Relaxed structures from a DFT study of Ga on Si's site at the 90° Shockley partial in Si (Fd-3m)

They can include metastable forms and reference structures, such as a clean host or a free molecule. Learned potentials proposed many of the starting structures, and made any amorphous part.

The defect in the dipole's cell (GaSi575, charge -1), relaxed in r2SCAN:
576
Lattice="18.8433 -18.9121 -0.0004 21.0148 18.9121 -0.0003 0 0 15.3992" pbc="T T T"
Si 23.082 -12.99 0.045
Si 18.666 -12.203 0.042
Si 25.255 -12.156 0.035
Si 11.938 -9.843 0.035
Si 14.171 -9.039 0.001
Si 9.705 -5.787 0.049
Si 30.715 5.815 0.049
Si 26.257 9.055 0.001
Si 28.496 9.86 0.035
Si 15.169 12.17 0.036
Si 21.754 12.211 0.042
Si 17.343 13.001 0.046
Si 21.007 -16.15 0.106
Si 16.547 -15.352 0.097
Si 16.451 -12.991 0.051
Si 7.473 -6.654 0.054
Si 9.695 -3.371 0.069
Si 31.777 -2.872 0.129
Si 5.065 -2.746 0.112
Si 35.349 2.76 0.113
Si 8.648 2.898 0.128
Ga 30.719 3.369 0.076
Si 4.339 3.569 0.104
Si 32.935 6.678 0.054
Si 23.969 12.999 0.051
Si 17.242 15.352 0.104
Si 23.869 15.359 0.097
Si 19.417 16.163 0.107
Si 37.94 -0.391 0.199
Si 2.479 0.404 0.199
Si 4.737 -0.39 0.265
Si 35.682 0.402 0.265
Si 31.346 -0.589 0.535
Si 9.089 0.62 0.534
Si 29.067 -0.607 1.411
Si 11.36 0.629 1.422
Si 15.744 -0.395 1.687
Si 22.415 -0.385 1.749
Si 18.007 0.396 1.748
Si 24.675 0.407 1.687
Si 26.371 -5.92 1.839
Si 26.436 -3.582 1.797
Si 13.149 -3.472 1.823
Si 19.901 -3.54 1.823
Si 28.65 -2.889 1.78
Si 15.449 -2.74 1.816
Si 22.136 -2.734 1.811
Si 18.285 2.745 1.811
Si 24.966 2.754 1.823
Si 11.776 2.911 1.782
Si 20.521 3.55 1.823
Si 27.262 3.472 1.808
Si 13.991 3.597 1.799
Si 14.054 5.935 1.839
Si 15.293 -9.839 1.929
Si 21.947 -9.843 1.916
Si 28.521 -9.796 1.861
Si 17.524 -9.054 1.917
Si 24.142 -9.036 1.905
Si 30.739 -6.785 1.857
Si 17.559 -6.691 1.874
Si 24.166 -6.692 1.862
Si 13.085 -5.852 1.879
Si 19.792 -5.899 1.864
Si 20.632 5.909 1.864
Si 27.347 5.857 1.875
Si 16.26 6.704 1.862
Si 22.866 6.699 1.873
Si 9.686 6.8 1.857
Si 16.282 9.048 1.905
Si 22.9 9.063 1.918
Si 11.904 9.811 1.862
Si 25.132 9.847 1.93
Si 18.479 9.853 1.917
Si 17.694 -16.14 2.029
Si 19.891 -15.349 2.023
Si 13.084 -13.023 1.978
Si 19.785 -12.993 1.973
Si 15.31 -12.212 1.969
Si 21.982 -12.197 1.963
Si 10.813 -9.023 1.959
Si 10.827 -6.619 1.962
Si 32.917 -5.978 1.966
Si 6.318 -5.884 1.985
Si 32.856 -3.647 2.039
Si 6.243 -3.512 2.024
Si 34.989 -2.761 2.041
Si 8.464 -2.647 2.031
Si 31.975 2.644 2.042
Si 5.438 2.77 2.039
Si 34.18 3.513 2.04
Si 7.567 3.662 2.041
Si 7.508 5.994 1.966
Si 29.602 6.647 1.951
Si 29.603 9.043 1.97
Si 18.441 12.207 1.965
Si 25.106 12.218 1.97
Si 20.639 13.004 1.973
Si 20.532 15.36 2.024
Si 22.729 16.153 2.03
Si 1.408 -0.398 2.118
Si 39.014 0.411 2.117
Si 34.622 -0.418 2.217
Si 5.804 0.423 2.213
Si 8.085 -0.31 2.393
Si 32.351 0.321 2.409
Si 12.374 -0.303 3.417
Si 28.056 0.32 3.411
Si 25.76 -0.391 3.584
Si 14.668 0.406 3.587
Si 29.65 -3.745 3.73
Si 16.552 -3.539 3.747
Si 23.206 -3.527 3.739
Si 18.813 -2.75 3.744
Si 25.428 -2.735 3.714
Si 12.024 -2.645 3.74
Si 19.082 -0.399 3.68
Si 21.337 0.409 3.68
Si 14.997 2.75 3.716
Si 28.407 2.663 3.727
Si 21.604 2.761 3.747
Si 17.219 3.539 3.74
Si 23.862 3.548 3.75
Si 10.773 3.759 3.732
Si 18.638 -9.84 3.847
Si 25.226 -9.823 3.834
Si 14.167 -9.049 3.85
Si 20.853 -9.047 3.836
Si 27.422 -9.047 3.789
Si 14.197 -6.668 3.808
Si 20.886 -6.688 3.793
Si 27.426 -6.728 3.768
Si 29.645 -6.05 3.77
Si 16.452 -5.901 3.793
Si 23.1 -5.883 3.782
Si 17.325 5.896 3.782
Si 23.973 5.911 3.794
Si 10.78 6.064 3.77
Si 12.999 6.741 3.769
Si 19.54 6.699 3.793
Si 26.231 6.673 3.802
Si 13.002 9.061 3.789
Si 19.572 9.058 3.837
Si 15.199 9.836 3.835
Si 21.787 9.851 3.847
Si 16.455 -12.988 3.9
Si 23.083 -12.99 3.895
Si 18.67 -12.2 3.892
Si 25.255 -12.157 3.885
Si 11.928 -9.851 3.883
Si 7.472 -6.648 3.908
Si 9.705 -5.785 3.899
Si 9.694 -3.369 3.92
Si 30.748 3.371 3.918
Si 30.717 5.792 3.888
Si 32.948 6.661 3.9
Si 26.257 9.056 3.851
Si 28.492 9.869 3.888
Si 15.169 12.169 3.885
Si 21.754 12.212 3.892
Si 17.343 13.001 3.897
Si 23.969 12.999 3.901
Si 23.869 15.359 3.947
Si 21.008 -16.15 3.956
Si 16.565 -15.347 3.953
Si 31.778 -2.892 3.982
Si 5.065 -2.746 3.962
Si 2.48 0.404 4.049
Si 35.373 2.763 3.964
Si 8.648 2.898 3.978
Si 4.34 3.569 3.953
Si 17.242 15.353 3.956
Si 19.418 16.163 3.957
Si 4.737 -0.39 4.114
Si 37.946 -0.392 4.051
Si 35.691 0.404 4.114
Si 31.34 -0.616 4.387
Si 9.089 0.62 4.383
Si 29.066 -0.615 5.267
Si 11.359 0.629 5.272
Si 15.743 -0.396 5.537
Si 24.682 0.407 5.535
Si 26.435 -3.583 5.647
Si 28.649 -2.896 5.63
Si 22.418 -0.384 5.597
Si 18.005 0.395 5.598
Si 11.775 2.911 5.631
Si 13.99 3.596 5.648
Si 28.521 -9.796 5.711
Si 30.739 -6.786 5.707
Si 17.56 -6.691 5.723
Si 24.166 -6.691 5.712
Si 13.084 -5.854 5.729
Si 19.793 -5.899 5.713
Si 26.371 -5.921 5.689
Si 13.148 -3.473 5.672
Si 19.902 -3.539 5.672
Si 15.449 -2.741 5.665
Si 22.139 -2.733 5.66
Si 18.283 2.745 5.662
Si 24.977 2.753 5.663
Si 27.281 3.481 5.664
Si 20.518 3.55 5.674
Si 14.054 5.935 5.689
Si 20.632 5.91 5.714
Si 27.341 5.862 5.726
Si 16.259 6.704 5.712
Si 22.866 6.7 5.723
Si 9.687 6.8 5.707
Si 11.905 9.81 5.712
Si 13.089 -13.018 5.832
Si 19.787 -12.991 5.823
Si 15.317 -12.21 5.82
Si 21.984 -12.196 5.813
Si 15.293 -9.839 5.78
Si 21.948 -9.842 5.766
Si 17.525 -9.054 5.767
Si 10.814 -9.026 5.809
Si 24.143 -9.035 5.754
Si 10.826 -6.621 5.811
Si 32.919 -5.983 5.818
Si 6.316 -5.88 5.837
Si 7.508 5.994 5.816
Si 29.601 6.627 5.804
Si 16.282 9.047 5.755
Si 29.609 9.033 5.809
Si 22.899 9.064 5.768
Si 25.131 9.847 5.78
Si 18.478 9.854 5.767
Si 18.441 12.208 5.815
Si 25.106 12.219 5.82
Si 20.639 13.004 5.823
Si 17.703 -16.14 5.883
Si 19.897 -15.347 5.875
Si 32.859 -3.653 5.893
Si 6.242 -3.509 5.875
Si 34.986 -2.757 5.89
Si 8.464 -2.646 5.881
Si 31.954 2.662 5.884
Si 5.44 2.771 5.888
Si 34.181 3.52 5.872
Si 7.568 3.663 5.89
Si 20.533 15.36 5.874
Si 22.73 16.153 5.88
Si 1.411 -0.398 5.969
Si 39.018 0.411 5.968
Si 34.62 -0.409 6.063
Si 5.805 0.424 6.063
Si 8.085 -0.309 6.243
Si 32.338 0.323 6.245
Si 12.373 -0.304 7.267
Si 28.054 0.316 7.265
Si 25.758 -0.392 7.436
Si 14.666 0.406 7.436
Si 19.084 -0.398 7.529
Si 21.34 0.41 7.528
Si 27.423 -9.047 7.638
Si 20.886 -6.688 7.643
Si 27.427 -6.727 7.618
Si 29.646 -6.05 7.62
Si 16.452 -5.902 7.643
Si 23.1 -5.884 7.632
Si 29.651 -3.745 7.582
Si 16.552 -3.539 7.596
Si 23.206 -3.527 7.589
Si 18.814 -2.75 7.593
Si 25.428 -2.736 7.565
Si 12.024 -2.646 7.589
Si 14.995 2.749 7.565
Si 28.401 2.659 7.587
Si 21.61 2.761 7.593
Si 17.216 3.54 7.589
Si 23.874 3.548 7.595
Si 10.773 3.759 7.582
Si 17.324 5.896 7.632
Si 23.974 5.911 7.643
Si 10.78 6.064 7.62
Si 12.999 6.741 7.619
Si 19.539 6.7 7.643
Si 13.003 9.061 7.639
Si 23.084 -12.989 7.744
Si 18.671 -12.201 7.741
Si 25.257 -12.156 7.735
Si 11.928 -9.85 7.734
Si 18.638 -9.841 7.697
Si 25.227 -9.822 7.684
Si 14.167 -9.049 7.701
Si 20.853 -9.047 7.686
Si 14.197 -6.668 7.658
Si 9.705 -5.787 7.749
Si 30.717 5.797 7.748
Si 26.23 6.674 7.657
Si 19.572 9.058 7.686
Si 26.256 9.056 7.7
Si 15.2 9.834 7.685
Si 21.786 9.852 7.697
Si 28.496 9.858 7.734
Si 15.17 12.167 7.737
Si 21.753 12.212 7.742
Si 17.342 13.003 7.746
Si 21.014 -16.149 7.806
Si 16.557 -15.348 7.797
Si 16.455 -12.988 7.751
Si 7.473 -6.654 7.754
Si 9.694 -3.371 7.769
Si 31.778 -2.885 7.829
Si 5.065 -2.743 7.812
Si 35.359 2.761 7.812
Si 8.648 2.899 7.828
Si 30.734 3.38 7.769
Si 4.345 3.57 7.803
Si 32.949 6.662 7.754
Si 23.968 13 7.751
Si 17.24 15.356 7.805
Si 23.869 15.36 7.797
Si 19.417 16.163 7.807
Si 37.945 -0.391 7.899
Si 2.482 0.405 7.899
Si 4.739 -0.388 7.965
Si 35.686 0.404 7.965
Si 31.339 -0.607 8.237
Si 9.089 0.62 8.233
Si 29.066 -0.615 9.123
Si 11.359 0.629 9.122
Si 15.743 -0.396 9.386
Si 22.418 -0.384 9.447
Si 18.005 0.395 9.447
Si 24.681 0.407 9.387
Si 26.372 -5.921 9.539
Si 26.435 -3.583 9.498
Si 13.148 -3.473 9.522
Si 19.902 -3.539 9.522
Si 28.65 -2.897 9.481
Si 15.448 -2.741 9.515
Si 22.138 -2.733 9.51
Si 18.283 2.745 9.509
Si 24.976 2.753 9.515
Si 11.775 2.911 9.482
Si 27.28 3.48 9.526
Si 13.99 3.597 9.499
Si 20.518 3.55 9.519
Si 14.053 5.935 9.539
Si 15.293 -9.839 9.631
Si 21.948 -9.842 9.616
Si 28.521 -9.796 9.561
Si 17.525 -9.054 9.617
Si 24.143 -9.035 9.604
Si 30.739 -6.786 9.557
Si 17.56 -6.691 9.573
Si 24.166 -6.691 9.562
Si 13.084 -5.854 9.579
Si 19.793 -5.899 9.563
Si 20.632 5.91 9.562
Si 27.341 5.862 9.58
Si 16.259 6.703 9.562
Si 22.866 6.701 9.573
Si 9.687 6.8 9.557
Si 16.282 9.047 9.606
Si 22.899 9.064 9.616
Si 11.905 9.81 9.562
Si 25.131 9.848 9.63
Si 18.478 9.854 9.616
Si 17.703 -16.14 9.726
Si 19.898 -15.347 9.72
Si 13.089 -13.018 9.687
Si 19.787 -12.991 9.673
Si 15.316 -12.21 9.67
Si 21.984 -12.196 9.663
Si 10.814 -9.026 9.662
Si 10.826 -6.621 9.661
Si 32.918 -5.981 9.667
Si 6.316 -5.881 9.682
Si 32.857 -3.649 9.742
Si 6.242 -3.51 9.722
Si 34.986 -2.756 9.74
Si 8.464 -2.647 9.73
Si 31.955 2.662 9.725
Si 5.44 2.771 9.74
Si 34.182 3.521 9.725
Si 7.568 3.663 9.741
Si 7.508 5.994 9.666
Si 29.601 6.627 9.666
Si 29.609 9.033 9.661
Si 18.441 12.208 9.664
Si 25.106 12.219 9.669
Si 20.639 13.004 9.673
Si 20.533 15.36 9.723
Si 22.73 16.153 9.729
Si 1.41 -0.398 9.817
Si 39.018 0.411 9.817
Si 34.619 -0.408 9.915
Si 5.806 0.424 9.914
Si 8.085 -0.309 10.093
Si 32.337 0.325 10.098
Si 12.374 -0.304 11.117
Si 28.053 0.318 11.12
Si 25.757 -0.392 11.288
Si 14.668 0.406 11.286
Si 29.65 -3.747 11.433
Si 16.552 -3.539 11.446
Si 23.205 -3.527 11.439
Si 18.813 -2.75 11.442
Si 25.427 -2.736 11.415
Si 12.024 -2.645 11.439
Si 19.082 -0.399 11.378
Si 21.337 0.409 11.377
Si 14.997 2.75 11.415
Si 28.404 2.66 11.447
Si 21.603 2.761 11.439
Si 17.219 3.539 11.439
Si 23.861 3.548 11.441
Si 10.773 3.759 11.433
Si 18.638 -9.84 11.547
Si 25.226 -9.823 11.534
Si 20.853 -9.047 11.535
Si 27.422 -9.048 11.488
Si 14.197 -6.668 11.508
Si 20.886 -6.688 11.493
Si 27.426 -6.728 11.468
Si 29.644 -6.051 11.47
Si 16.452 -5.901 11.493
Si 23.1 -5.884 11.482
Si 17.325 5.896 11.482
Si 23.973 5.911 11.492
Si 10.78 6.064 11.47
Si 12.999 6.741 11.469
Si 19.54 6.699 11.493
Si 26.23 6.674 11.512
Si 13.002 9.061 11.489
Si 19.572 9.058 11.536
Si 26.256 9.057 11.55
Si 15.199 9.836 11.535
Si 21.787 9.851 11.547
Si 16.565 -15.348 11.64
Si 16.455 -12.988 11.602
Si 23.083 -12.99 11.595
Si 18.67 -12.2 11.591
Si 25.255 -12.157 11.585
Si 11.928 -9.851 11.586
Si 14.167 -9.049 11.552
Si 7.472 -6.649 11.6
Si 9.705 -5.785 11.598
Si 9.695 -3.37 11.618
Si 30.746 3.372 11.619
Si 30.716 5.792 11.607
Si 32.947 6.661 11.608
Si 28.493 9.867 11.581
Si 15.169 12.17 11.587
Si 21.754 12.212 11.592
Si 17.343 13.002 11.594
Si 23.969 12.999 11.601
Si 23.869 15.36 11.647
Si 21.008 -16.15 11.656
Si 31.775 -2.885 11.678
Si 5.065 -2.746 11.661
Si 37.945 -0.391 11.747
Si 2.48 0.404 11.749
Si 35.373 2.764 11.66
Si 8.648 2.898 11.678
Si 4.34 3.569 11.654
Si 17.242 15.353 11.653
Si 19.418 16.163 11.656
Si 4.737 -0.39 11.814
Si 35.69 0.405 11.815
Si 31.336 -0.608 12.09
Si 9.09 0.62 12.084
Si 29.06 -0.614 12.98
Si 11.36 0.629 12.972
Si 15.744 -0.395 13.236
Si 24.674 0.406 13.236
Si 26.433 -3.584 13.349
Si 28.648 -2.896 13.331
Si 22.414 -0.385 13.295
Si 18.006 0.396 13.297
Si 11.776 2.911 13.331
Si 13.991 3.597 13.348
Si 28.521 -9.796 13.411
Si 30.739 -6.785 13.407
Si 17.56 -6.691 13.423
Si 24.165 -6.692 13.411
Si 13.084 -5.852 13.429
Si 19.792 -5.899 13.413
Si 26.371 -5.922 13.388
Si 13.149 -3.472 13.372
Si 19.901 -3.54 13.371
Si 15.449 -2.74 13.365
Si 22.136 -2.734 13.36
Si 18.285 2.745 13.36
Si 24.964 2.754 13.355
Si 20.521 3.55 13.371
Si 27.259 3.473 13.378
Si 14.054 5.935 13.389
Si 20.632 5.909 13.413
Si 27.346 5.858 13.429
Si 16.26 6.704 13.412
Si 22.866 6.7 13.423
Si 9.686 6.8 13.407
Si 11.904 9.811 13.412
Si 13.085 -13.021 13.541
Si 19.785 -12.993 13.523
Si 15.311 -12.211 13.52
Si 21.982 -12.197 13.513
Si 15.293 -9.839 13.481
Si 21.946 -9.843 13.466
Si 17.524 -9.054 13.467
Si 10.813 -9.024 13.512
Si 24.142 -9.036 13.454
Si 10.827 -6.62 13.511
Si 32.917 -5.977 13.517
Si 6.318 -5.884 13.534
Si 7.508 5.994 13.516
Si 29.602 6.644 13.521
Si 16.282 9.048 13.455
Si 29.604 9.041 13.502
Si 22.9 9.063 13.467
Si 25.132 9.847 13.48
Si 18.479 9.854 13.466
Si 18.441 12.208 13.513
Si 25.106 12.219 13.519
Si 20.639 13.004 13.523
Si 17.694 -16.14 13.58
Si 19.891 -15.349 13.573
Si 32.856 -3.645 13.593
Si 6.243 -3.512 13.573
Si 34.989 -2.76 13.588
Si 8.465 -2.647 13.58
Si 31.975 2.657 13.564
Si 5.438 2.77 13.589
Si 34.18 3.514 13.559
Si 7.567 3.662 13.59
Si 20.532 15.36 13.573
Si 22.729 16.153 13.579
Si 1.407 -0.398 13.667
Si 39.014 0.411 13.667
Si 34.621 -0.416 13.76
Si 5.804 0.423 13.763
Si 8.085 -0.31 13.943
Si 32.352 0.333 13.933
Si 12.374 -0.304 14.967
Si 28.019 0.317 14.968
Si 25.743 -0.408 15.136
Si 14.668 0.406 15.136
Si 19.084 -0.398 15.229
Si 21.339 0.41 15.228
Si 27.423 -9.046 15.338
Si 20.883 -6.691 15.343
Si 27.427 -6.726 15.318
Si 29.646 -6.046 15.32
Si 16.454 -5.897 15.343
Si 23.096 -5.889 15.331
Si 29.654 -3.741 15.282
Si 16.554 -3.536 15.296
Si 23.198 -3.534 15.289
Si 18.815 -2.748 15.293
Si 25.417 -2.745 15.265
Si 12.024 -2.645 15.289
Si 28.375 2.642 15.28
Si 14.998 2.75 15.265
Si 21.609 2.761 15.292
Si 17.22 3.54 15.289
Si 23.87 3.546 15.295
Si 10.773 3.759 15.282
Si 17.325 5.896 15.332
Si 23.974 5.91 15.342
Si 10.78 6.064 15.32
Si 12.999 6.741 15.318
Si 19.54 6.699 15.343
Si 13.002 9.061 15.339
Si 18.636 -9.843 15.397
Si 25.226 -9.823 15.384
Si 20.85 -9.049 15.385
Si 14.202 -6.661 15.358
Si 26.23 6.673 15.357
Si 19.573 9.058 15.386
Si 15.199 9.836 15.385
Si 21.788 9.851 15.397
